Relaxed structures from a DFT study of interstitial O near the interface of amorphous HfO2 on amorphous InGaZnO4

They can include metastable forms and reference structures, such as a clean host or a free molecule. Learned potentials proposed many of the starting structures, and made any amorphous part.

A periodic cell (Ga20Hf40In20O161Zn20, charge -1, net moment 1 μB), relaxed in HSE06:
261
Lattice="11 0 0 0 11 0 0 0 26.3517" pbc="T T T"
O 7.912 1.076 0.052
O 6.055 8.424 0.099
In 1.715 9.342 0.235
O 4.341 5.75 0.446
O 5.194 0.101 0.483
Ga 0.839 4.346 0.727
O 3.42 8.299 0.677
In 9.575 2.12 0.931
O 10.372 5.617 0.872
Zn 5.228 2.039 1.027
O 0.185 7.987 1.124
O 7.657 9.788 1.51
Zn 6.968 7.486 1.577
O 7.175 5.414 1.692
In 4.836 9.57 1.809
In 1.879 1.037 1.932
In 9.696 9.559 1.868
O 0.743 10.299 1.852
Zn 7.273 0.601 2.049
O 0.75 2.837 1.99
O 1.825 5.376 1.979
O 3.64 2.14 2.211
Ga 8.989 5.503 2.212
In 3.621 6.61 2.225
O 8.773 7.445 2.299
O 6.629 2.413 2.377
Ga 0.631 6.772 2.455
O 9.231 3.658 2.632
O 9.272 0.838 2.65
O 5.351 7.75 2.768
O 3.201 10.433 2.826
Zn 2.935 3.779 2.869
Zn 6.209 4.201 2.944
O 1.965 7.824 3.111
O 4.496 4.866 3.442
O 5.846 10.841 3.361
O 10.449 5.92 3.619
Ga 1.623 9.612 3.568
Zn 4.229 0.916 3.72
In 0.09 3.846 3.8
Zn 8.165 2.435 3.872
O 10.303 9.275 3.917
O 1.221 0.591 4.1
O 7.657 5.97 4.532
In 9.104 7.585 4.503
In 10.193 0.345 4.601
O 1.981 4.001 4.553
In 5.788 7.178 4.732
Ga 6.843 10.367 4.799
O 3.673 6.812 4.889
O 7.284 8.639 4.943
O 6.755 3.266 5.022
O 8.169 0.655 5.203
O 10.165 2.601 5.156
O 3.727 1.693 5.397
O 2.054 9.406 5.419
In 3.631 4.813 5.512
Ga 7.245 4.796 5.894
In 2.017 0.589 6.099
Zn 5.424 2.135 6.073
Ga 2.994 7.98 6.088
O 5.954 0.079 6.249
O 5.624 5.605 6.269
O 9.909 7.46 6.438
O 10.963 10.721 6.486
O 4.752 8.447 6.646
Zn 0.384 8.76 6.729
Ga 10.596 2.971 6.917
Ga 7.722 0.906 7.076
O 0.075 4.696 7.274
O 1.811 7.344 7.313
O 8.32 4.822 7.386
Ga 4.892 10.113 7.414
O 3.294 4.425 7.506
Ga 9.765 6.003 7.505
O 0.981 1.886 7.574
O 6.475 2.186 7.704
Zn 5.559 6.956 7.689
O 3.157 10.678 7.682
O 9.173 2.102 7.767
Zn 1.73 5.521 8.019
O 8.482 10.487 7.952
In 10.369 0.305 8.455
O 7.172 7.245 8.664
O 0.634 9.459 8.756
O 5.838 10.398 8.908
In 7.768 3.381 8.954
Zn 2.014 2.251 9.123
Ga 4.189 4.498 9.215
O 4.469 6.398 9.15
O 10.323 6.481 9.238
In 7.571 9.161 9.223
Ga 2.393 9.984 9.251
Zn 5.438 1.297 9.434
O 3.914 2.658 9.532
Ga 10.946 8.165 9.895
O 6.092 4.468 9.962
O 2.379 5.319 10.012
O 3.638 8.883 10.014
O 2.025 0.47 10.19
O 9.917 0.776 10.395
O 7.044 1.945 10.369
Ga 3.152 7.073 10.435
O 9.328 8.785 10.426
In 6.3 6.585 10.52
O 9.052 3.857 10.567
Ga 9.643 5.583 10.719
O 1.342 2.733 10.924
O 1.4 7.798 10.957
O 6.486 8.755 11.029
O 4.82 0.53 11.166
Ga 4.866 9.707 11.254
Zn 0.517 0.603 11.479
In 8.13 0.646 11.504
O 8.173 6.304 11.542
In 3.301 1.831 11.55
Ga 1.697 4.393 11.585
Zn 6.692 3.373 11.727
O 4.506 6.671 11.723
O 0.009 5.181 11.888
O 3.465 3.942 12.136
In 8.669 8.264 12.398
In 9.796 3.245 12.527
O 0.76 10.061 12.664
Ga 1.16 8.309 12.834
O 8.852 10.27 12.798
O 7.923 2.204 12.949
Ga 4.402 5.292 12.889
O 4.188 9.312 12.925
O 10.828 1.611 13.17
O 6.123 4.541 13.165
O 6.729 10.727 13.189
O 10.499 7.509 13.269
O 2.755 1.173 13.421
O 2.101 6.769 13.433
O 1.195 3.966 13.641
Zn 7.696 5.805 13.721
O 7.285 7.655 13.748
Zn 5.821 8.821 13.844
Zn 10.386 10.709 13.919
O 9.407 4.683 13.99
Hf 0.301 5.785 14.121
Zn 3.11 10.376 14.11
Hf 1.407 2.174 14.488
Hf 7.221 1.053 14.728
O 4.279 5.623 14.718
O 1.854 8.87 14.846
O 5.539 2.337 15.18
Hf 3.093 7.298 15.298
Hf 5.628 4.317 15.444
O 8.797 10.991 15.356
O 0.538 0.319 15.512
O 4.838 8.352 15.53
O 7.332 5.226 15.662
O 8.38 2.487 15.755
O 1.705 5.816 15.809
O 2.809 2.678 15.934
O 10.255 6.06 15.894
O 5.95 10.927 15.915
O 0.061 2.808 15.975
O 3.159 10.85 16.077
Hf 9.179 4.345 16.176
Hf 9.869 1.198 16.529
Hf 4.423 1.28 16.608
Hf 1.31 9.787 16.711
O 7.55 7.876 16.964
Hf 5.995 9.156 17.059
O 2.454 7.913 17.211
O 10.815 8.296 17.159
O 5.382 4.421 17.39
Hf 0.629 6.459 17.42
Hf 1.703 3.345 17.546
O 10.869 4.39 17.677
O 10.276 10.632 17.794
O 8.312 4.674 17.97
O 5.827 1.585 18.093
O 5.169 7.561 18.109
Hf 9.022 8.737 18.147
Hf 6.768 6.158 18.188
O 9.271 1.977 18.324
O 3.424 2.315 18.339
O 7.539 10.134 18.356
O 2.121 10.309 18.429
O 2.091 5.167 18.569
O 4.887 10.111 18.581
O 0.956 1.99 18.752
Hf 3.506 8.572 19.058
Hf 5.205 3.299 19.192
Hf 9.792 3.76 19.288
O 10.587 6.22 19.335
O 8.137 7.218 19.29
Hf 6.271 0.322 19.726
Hf 9.815 0.443 19.663
Hf 2.554 0.866 19.748
O 1.66 7.811 19.746
O 5.825 5.348 19.759
O 9.993 9.147 19.939
O 6.811 2.574 20.232
O 4.546 1.322 20.435
Hf 1.357 5.805 20.367
O 8.624 4.769 20.536
O 8.13 0.112 20.737
O 0.57 0.231 20.7
O 0.373 4.091 20.741
O 4.237 7.663 20.727
O 2.966 9.967 20.674
O 9.721 2.204 20.773
O 4.145 3.881 20.823
Hf 9.253 6.647 20.945
Hf 0.797 9.158 21.073
O 2.27 2.068 21.425
O 5.995 9.982 21.477
Hf 4.651 5.772 21.605
Hf 7.509 3.622 21.789
O 0.136 7.075 21.772
Hf 0.379 2.306 21.9
O 7.952 7.849 21.895
O 2.52 5.953 21.99
Hf 4.121 2.377 22.346
O 6.485 5.273 22.317
Hf 4.185 9.259 22.287
Hf 7.907 9.808 22.34
O 2.079 8.709 22.639
O 10.092 9.601 22.561
O 4.025 0.266 22.874
O 6.161 2.479 22.928
O 8.909 5.611 22.868
O 5.087 7.432 23.132
O 8.736 2.905 23.243
O 4.137 4.324 23.235
Hf 1.52 6.979 23.45
O 0.595 0.863 23.474
O 0.407 3.439 23.561
Hf 7.228 6.774 23.59
O 8.509 0.163 23.965
O 7.258 8.826 24.088
O 3.253 2.155 24.33
Hf 9.677 4.439 24.36
Hf 10.386 10.449 24.368
O 3.961 9.305 24.532
O 6.119 0.351 24.596
Hf 7.345 2.002 24.567
O 0.072 6.051 24.593
O 2.934 6.365 24.709
Hf 4.124 0.276 24.892
O 5.878 5.881 24.916
O 0.603 8.663 24.898
Hf 1.193 2.08 25.023
Hf 3.966 4.377 25.193
O 8.481 6.414 25.254
Hf 4.555 7.442 25.336
O 8.188 3.654 25.556
O 5.52 3.118 25.79
Hf 7.265 10.042 25.779
O 10.803 0.803 25.935
O 10.698 3.333 25.949
Hf 10.146 7.31 25.858
O 9.293 9.282 25.875
O 2.22 3.72 26.016
O 2.378 0.402 26.134
Zn 6.781 4.798 26.261

A periodic cell (Ga20Hf40In20O161Zn20, charge -2), relaxed in HSE06:
261
Lattice="11 0 0 0 11 0 0 0 26.3517" pbc="T T T"
O 7.979 1.056 0.04
O 6.134 8.393 0.075
In 1.79 9.312 0.228
O 4.41 5.733 0.445
O 5.275 0.059 0.466
Ga 0.895 4.335 0.708
O 3.499 8.278 0.681
O 10.419 5.59 0.829
In 9.637 2.101 0.936
Zn 5.328 2.004 1.014
O 0.255 7.964 1.111
O 7.73 9.765 1.494
Zn 7.061 7.479 1.564
O 7.254 5.396 1.699
In 4.919 9.546 1.813
O 0.821 10.273 1.841
In 1.951 1.015 1.917
O 1.899 5.373 1.938
In 9.77 9.549 1.879
O 0.836 2.828 1.97
Zn 7.369 0.57 2.067
O 3.719 2.106 2.16
Ga 9.07 5.483 2.199
In 3.721 6.577 2.264
O 8.863 7.431 2.281
O 6.731 2.375 2.352
Ga 0.722 6.761 2.442
O 9.367 0.795 2.647
O 9.317 3.632 2.611
O 5.462 7.734 2.749
Zn 3.001 3.745 2.807
O 3.287 10.42 2.813
Zn 6.334 4.151 2.971
O 2.046 7.815 3.096
O 4.587 4.78 3.385
O 5.94 10.814 3.358
O 10.534 5.897 3.586
Ga 1.703 9.605 3.555
Zn 4.334 0.913 3.687
In 0.175 3.826 3.796
Zn 8.297 2.415 3.909
O 10.399 9.256 3.922
O 1.312 0.587 4.075
O 2.073 4.007 4.497
O 7.768 5.941 4.535
In 9.208 7.552 4.498
In 10.299 0.321 4.632
In 5.921 7.176 4.723
O 3.812 6.766 4.75
Ga 6.944 10.359 4.805
O 7.406 8.633 4.912
O 6.846 3.268 4.982
O 10.215 2.585 5.13
O 8.274 0.636 5.216
O 3.861 1.724 5.344
In 3.769 4.757 5.435
O 2.13 9.373 5.385
Ga 7.338 4.771 5.91
Ga 3.089 7.92 5.95
In 2.133 0.64 6.076
Zn 5.552 2.091 6.078
O 6.037 0.049 6.236
O 5.723 5.61 6.242
O 9.973 7.41 6.431
O 0.109 10.749 6.505
O 4.839 8.396 6.565
Zn 0.493 8.681 6.669
Ga 10.722 2.922 6.904
Ga 7.897 0.892 7.113
O 1.936 7.177 7.115
O 0.127 4.681 7.204
O 1.285 2.087 7.387
O 3.48 4.364 7.424
O 8.36 4.777 7.426
Ga 4.973 10.06 7.362
Ga 9.811 5.948 7.5
O 3.25 10.627 7.609
O 6.628 2.161 7.675
Zn 5.589 6.933 7.687
O 9.344 2.045 7.802
Zn 1.843 5.388 7.859
O 8.593 10.431 7.96
In 10.536 0.185 8.518
O 0.68 9.148 8.616
O 7.157 7.265 8.71
O 5.872 10.342 8.887
In 7.82 3.294 9.047
Zn 2.225 2.136 9.099
Ga 4.35 4.43 9.128
Ga 2.396 9.926 9.13
O 4.515 6.324 9.153
O 10.269 6.397 9.255
In 7.604 9.177 9.262
Zn 5.394 1.19 9.498
O 1.452 0.381 9.585
O 4.04 2.672 9.578
O 2.357 5.248 9.888
Ga 10.928 8.055 9.863
O 3.552 8.752 9.916
O 6.157 4.422 10.001
O 9.963 0.747 10.395
O 7.021 1.794 10.377
Ga 3.109 6.967 10.375
O 9.36 8.787 10.441
In 6.29 6.549 10.534
O 9.121 3.786 10.606
O 4.076 0.292 10.714
Ga 9.616 5.527 10.755
O 1.597 2.558 10.961
O 1.359 7.666 10.954
O 6.419 8.805 11.064
Ga 4.725 9.641 11.152
Zn 0.665 0.751 11.396
Ga 1.676 4.325 11.394
In 8.333 0.732 11.545
O 8.162 6.332 11.538
O 4.457 6.691 11.728
In 3.599 1.93 11.944
Zn 6.484 3.15 11.885
O 0.052 5.121 11.885
O 3.29 4.055 12.294
In 8.605 8.3 12.383
O 0.949 10.073 12.576
In 9.764 3.313 12.694
O 5.481 1.671 12.848
Ga 1.117 8.269 12.76
O 4.175 9.46 12.916
O 8.66 10.273 12.907
O 10.745 1.546 13.026
O 7.98 2.232 12.968
Ga 4.311 5.369 12.982
O 6.034 4.607 13.244
O 10.443 7.551 13.237
O 2.049 6.78 13.466
O 2.494 1.257 13.562
Zn 10.387 10.658 13.648
Zn 7.528 5.866 13.708
O 7.175 7.713 13.723
Zn 5.545 8.529 13.793
O 0.821 3.906 13.886
O 9.211 4.881 13.952
Zn 2.835 10.39 14.029
Hf 0.226 5.816 14.16
Hf 6.584 1.465 14.562
Hf 1.053 2.099 14.63
O 4.233 5.703 14.799
O 1.696 8.864 14.884
O 8.102 0.361 15.337
Hf 2.97 7.32 15.344
O 4.886 2.453 15.423
O 0.129 0.232 15.458
O 7.343 3.099 15.484
Hf 5.627 4.35 15.539
O 4.709 8.377 15.548
O 10.107 2.697 15.605
O 1.602 5.869 15.808
O 5.593 10.994 15.782
O 7.154 5.61 15.904
O 10.15 6.019 15.937
Hf 8.935 4.386 16.079
O 2.812 10.881 16.076
O 2.195 2.597 16.216
Hf 9.456 1.031 16.467
Hf 1.156 9.794 16.742
Hf 4.203 1.141 16.772
O 7.494 8.014 16.936
Hf 5.913 9.27 16.989
O 10.693 8.244 17.198
O 2.345 7.948 17.252
Hf 0.534 6.42 17.429
O 5.289 4.528 17.473
O 10.9 4.218 17.584
O 10.161 10.595 17.761
Hf 1.721 3.352 17.935
O 8.279 4.629 17.976
O 5.815 1.632 18.107
Hf 6.715 6.217 18.057
O 5.151 7.681 18.106
Hf 8.935 8.759 18.169
O 9.141 1.931 18.288
O 7.41 10.186 18.335
O 4.689 10.273 18.401
O 3.404 2.281 18.5
O 1.964 10.306 18.5
O 2.101 5.281 18.605
O 0.833 1.905 18.96
Hf 3.449 8.604 19.039
Hf 5.258 3.349 19.199
Hf 9.742 3.719 19.206
O 8.133 7.2 19.239
O 10.562 6.143 19.31
Hf 6.315 0.41 19.727
Hf 9.9 0.471 19.651
O 5.842 5.395 19.747
O 1.632 7.83 19.787
Hf 2.565 0.793 19.861
O 9.98 9.189 19.948
O 6.843 2.576 20.248
Hf 1.345 5.844 20.406
O 4.584 1.287 20.501
O 8.64 4.741 20.51
O 8.184 0.126 20.711
O 0.434 4.062 20.653
O 4.234 7.671 20.705
O 3.018 9.95 20.682
O 0.579 0.211 20.819
O 9.7 2.231 20.766
O 4.173 3.878 20.819
Hf 9.235 6.604 20.907
Hf 0.753 9.143 21.117
O 6.038 9.969 21.45
O 2.303 2.062 21.473
Hf 4.698 5.779 21.563
Hf 7.581 3.611 21.814
O 0.116 7.045 21.77
Hf 0.391 2.326 21.875
O 7.976 7.829 21.871
O 2.545 5.944 21.997
O 6.519 5.258 22.297
Hf 4.237 9.231 22.277
Hf 7.947 9.797 22.312
Hf 4.173 2.37 22.353
O 2.102 8.694 22.634
O 10.125 9.549 22.586
O 8.922 5.553 22.846
O 4.058 0.236 22.88
O 6.216 2.475 22.933
O 5.136 7.412 23.106
O 4.181 4.317 23.23
O 8.794 2.879 23.271
O 0.607 0.87 23.473
O 0.448 3.448 23.538
Hf 1.57 6.968 23.463
Hf 7.26 6.758 23.574
O 8.554 0.144 23.948
O 7.299 8.818 24.06
O 3.314 2.138 24.335
Hf 9.716 4.436 24.376
Hf 10.422 10.444 24.377
O 4.013 9.274 24.529
O 6.17 0.344 24.583
Hf 7.388 1.999 24.582
O 0.109 6.045 24.577
O 2.979 6.36 24.715
Hf 4.176 0.25 24.886
O 5.925 5.859 24.904
O 0.657 8.648 24.9
Hf 1.241 2.066 25.004
Hf 4.026 4.358 25.183
O 8.533 6.407 25.225
Hf 4.609 7.422 25.349
O 8.231 3.655 25.57
O 5.585 3.095 25.777
Hf 7.314 10.029 25.764
O 10.864 0.783 25.942
O 10.751 3.306 25.934
Hf 10.194 7.305 25.852
O 9.342 9.266 25.86
O 2.266 3.719 25.983
O 2.434 0.377 26.118
Zn 6.818 4.795 26.276

A periodic cell (Ga20Hf40In20O161Zn20, charge -2), relaxed in HSE06:
261
Lattice="11 0 0 0 11 0 0 0 26.3517" pbc="T T T"
O 7.856 0.966 0.072
O 5.987 8.362 0.104
In 1.678 9.273 0.218
O 4.283 5.709 0.429
O 5.161 0.054 0.472
O 3.381 8.245 0.683
Ga 0.905 4.275 0.754
O 10.364 5.516 0.83
In 9.48 2.099 0.893
Zn 5.237 1.992 1.023
O 0.164 7.918 1.121
O 7.623 9.705 1.527
Zn 6.96 7.43 1.566
O 7.168 5.352 1.704
In 4.832 9.513 1.799
O 0.742 10.257 1.843
In 1.891 1.005 1.918
In 9.684 9.504 1.857
O 1.821 5.355 2.008
Zn 7.258 0.529 2.077
O 0.852 2.841 2.062
O 3.662 2.111 2.222
Ga 8.997 5.456 2.2
In 3.627 6.548 2.242
O 8.767 7.385 2.304
O 6.636 2.372 2.377
Ga 0.642 6.754 2.478
O 9.253 0.82 2.642
O 9.253 3.615 2.63
O 5.341 7.705 2.785
O 3.209 10.42 2.797
Zn 2.942 3.708 2.98
Zn 6.184 4.161 2.964
O 1.969 7.806 3.134
O 5.848 10.8 3.394
O 4.482 4.844 3.486
Ga 1.642 9.604 3.547
O 10.448 5.89 3.617
Zn 4.24 0.885 3.724
In 0.107 3.832 3.815
Zn 8.157 2.427 3.86
O 10.265 9.264 3.911
O 1.214 0.599 4.076
In 9.086 7.564 4.51
In 10.198 0.336 4.594
O 7.626 5.97 4.56
O 1.983 4.004 4.653
In 5.772 7.165 4.775
O 3.667 6.8 4.939
Ga 6.829 10.352 4.856
O 6.766 3.271 5.02
O 7.27 8.624 4.972
O 8.179 0.638 5.234
O 10.204 2.631 5.207
O 3.752 1.678 5.403
O 2.116 9.472 5.367
In 3.611 4.824 5.638
Ga 7.238 4.796 5.926
In 2.021 0.586 6.089
Zn 5.449 2.106 6.099
Ga 2.982 8.033 6.074
O 5.957 0.052 6.318
O 5.609 5.59 6.338
O 9.883 7.487 6.449
O 10.961 10.733 6.49
O 4.734 8.436 6.7
Zn 0.334 8.791 6.806
Ga 10.678 3.057 6.952
Ga 7.799 0.932 7.1
O 1.768 7.442 7.275
O 8.337 4.878 7.396
O 0.067 4.778 7.452
Ga 4.841 10.111 7.466
O 1.04 1.912 7.577
Ga 9.749 6.097 7.601
O 6.565 2.213 7.674
O 3.285 4.501 7.671
O 3.092 10.635 7.7
O 9.253 2.15 7.776
Zn 5.451 6.928 7.791
Zn 1.759 5.67 8.114
O 8.503 10.576 8.114
In 10.438 0.412 8.483
O 7.09 7.312 8.72
O 0.543 9.538 8.817
In 7.844 3.414 8.936
O 5.768 10.39 8.982
Zn 2.176 2.193 9.101
O 4.441 6.361 9.33
O 10.085 6.784 9.343
In 7.509 9.204 9.311
Ga 2.329 9.975 9.314
O 4.091 2.522 9.383
Ga 4.346 4.416 9.357
Zn 5.618 1.295 9.478
O 6.218 4.472 9.92
O 3.657 8.908 9.988
O 1.888 5.899 10.055
Ga 10.806 8.409 10.115
O 2.195 0.496 10.256
O 7.279 1.888 10.335
O 10.208 1.007 10.447
O 8.962 3.999 10.627
In 6.257 6.608 10.585
Ga 3.116 7.202 10.589
O 9.201 9.175 10.679
O 1.498 2.854 10.844
Ga 9.496 5.751 10.78
O 1.335 8.251 11.102
O 6.415 8.808 11.125
O 3.627 4.329 11.179
Ga 4.846 9.857 11.205
O 5.062 0.662 11.318
In 8.484 0.605 11.435
Ga 1.644 4.597 11.366
Zn 0.817 0.793 11.623
In 3.567 2.034 11.583
O 8.1 6.541 11.617
Zn 6.942 3.329 11.727
O 10.878 5.263 11.877
O 4.501 6.757 11.93
In 9.931 3.301 12.486
O 0.229 10.181 12.631
Ga 4.379 5.019 12.739
In 8.5 8.543 12.651
O 4.102 9.4 12.817
O 8.18 2.174 12.911
O 6.213 4.561 13.037
Ga 0.984 8.558 12.973
O 8.021 10.564 13.126
O 2.646 0.99 13.248
O 0.209 1.934 13.273
O 1.525 4.328 13.312
O 10.337 7.625 13.338
O 4.009 3.249 13.447
O 1.893 6.953 13.419
Zn 5.353 8.074 13.398
Zn 7.6 5.832 13.695
O 9.342 4.726 13.94
O 7.126 7.668 13.856
Hf 0.167 5.857 14.011
Zn 10.892 0.145 14.173
Hf 2.123 2.648 14.228
Zn 3.288 10.405 14.244
O 4.196 5.676 14.546
Hf 7.808 0.985 14.721
O 1.807 8.997 14.848
O 6.133 2.283 15.194
Hf 2.909 7.197 15.192
Hf 5.314 4.125 15.256
O 4.637 8.236 15.268
O 9.427 0.117 15.462
O 8.964 2.513 15.703
O 7.069 5.202 15.659
O 1.587 5.681 15.698
O 0.996 0.299 15.794
O 0.922 2.796 15.845
O 3.516 2.902 15.908
O 10.138 6.053 15.856
O 6.55 10.897 15.913
Hf 8.929 4.462 16.129
O 3.989 10.729 16.057
Hf 4.955 1.33 16.587
Hf 10.498 1.453 16.723
Hf 5.67 9.181 16.661
O 7.377 8.167 16.83
Hf 1.12 9.614 16.829
O 2.282 7.767 17.138
O 10.673 8.168 17.154
O 5.348 4.285 17.322
Hf 0.535 6.309 17.341
Hf 2.023 3.323 17.456
O 10.746 4.124 17.506
O 4.964 7.462 17.844
O 10.459 10.596 17.872
O 8.191 4.67 17.997
Hf 6.53 6.106 17.98
Hf 8.898 8.793 18.002
O 6.06 1.504 18.222
O 9.338 1.941 18.349
O 3.587 2.202 18.317
O 2.32 10.185 18.29
O 1.118 1.832 18.403
O 2.036 5.132 18.487
O 5.085 9.912 18.582
O 7.924 10.397 18.654
O 8.009 7.223 19.037
Hf 3.477 8.464 18.989
Hf 5.328 3.28 19.212
O 10.554 6.023 19.194
Hf 9.706 3.795 19.266
Hf 9.569 0.41 19.639
Hf 2.614 0.787 19.615
O 5.701 5.397 19.62
O 1.614 7.76 19.708
Hf 6.263 0.103 19.807
O 9.908 8.82 19.933
O 6.956 2.848 20.261
Hf 1.287 5.719 20.33
O 4.654 1.263 20.442
O 0.465 0.146 20.565
O 0.452 3.925 20.609
Hf 9.209 6.871 20.633
O 2.96 9.922 20.614
O 8.749 4.898 20.672
O 4.188 7.596 20.676
O 9.688 2.187 20.776
O 4.142 3.815 20.777
O 8.034 0.149 20.994
Hf 0.739 9.108 21.024
O 2.291 1.921 21.313
O 5.967 9.782 21.486
Hf 4.578 5.713 21.551
O 0.06 6.941 21.686
Hf 0.391 2.155 21.819
Hf 7.614 3.698 21.921
O 2.449 5.879 21.951
O 7.968 7.712 21.952
O 6.391 5.279 22.22
Hf 4.144 2.304 22.302
Hf 4.12 9.174 22.265
Hf 7.882 9.703 22.423
O 10.063 9.514 22.534
O 2 8.627 22.575
O 4.04 0.179 22.844
O 6.168 2.483 22.945
O 4.995 7.362 23.135
O 4.075 4.248 23.2
O 8.601 5.254 23.199
O 8.763 2.684 23.346
O 0.617 0.739 23.438
Hf 1.433 6.899 23.411
O 0.427 3.298 23.512
Hf 7.141 6.669 23.614
O 8.485 10.998 24.036
O 7.184 8.722 24.113
O 3.262 2.057 24.291
Hf 9.747 4.191 24.402
Hf 10.386 10.356 24.367
O 10.938 5.974 24.512
O 3.862 9.234 24.527
O 6.105 0.248 24.567
Hf 7.287 1.92 24.598
O 2.848 6.314 24.682
Hf 4.114 0.193 24.872
O 5.788 5.747 24.898
O 0.569 8.569 24.881
Hf 1.224 1.965 25.001
Hf 3.999 4.299 25.164
Hf 4.472 7.372 25.338
O 8.303 6.511 25.433
O 8.261 3.5 25.703
O 5.549 3.027 25.752
Hf 7.261 9.951 25.788
O 10.778 0.721 25.896
Hf 10.082 7.206 25.871
O 9.294 9.219 25.913
O 10.79 3.208 25.998
O 2.254 3.637 25.999
O 2.359 0.35 26.118
Zn 6.894 4.812 26.222
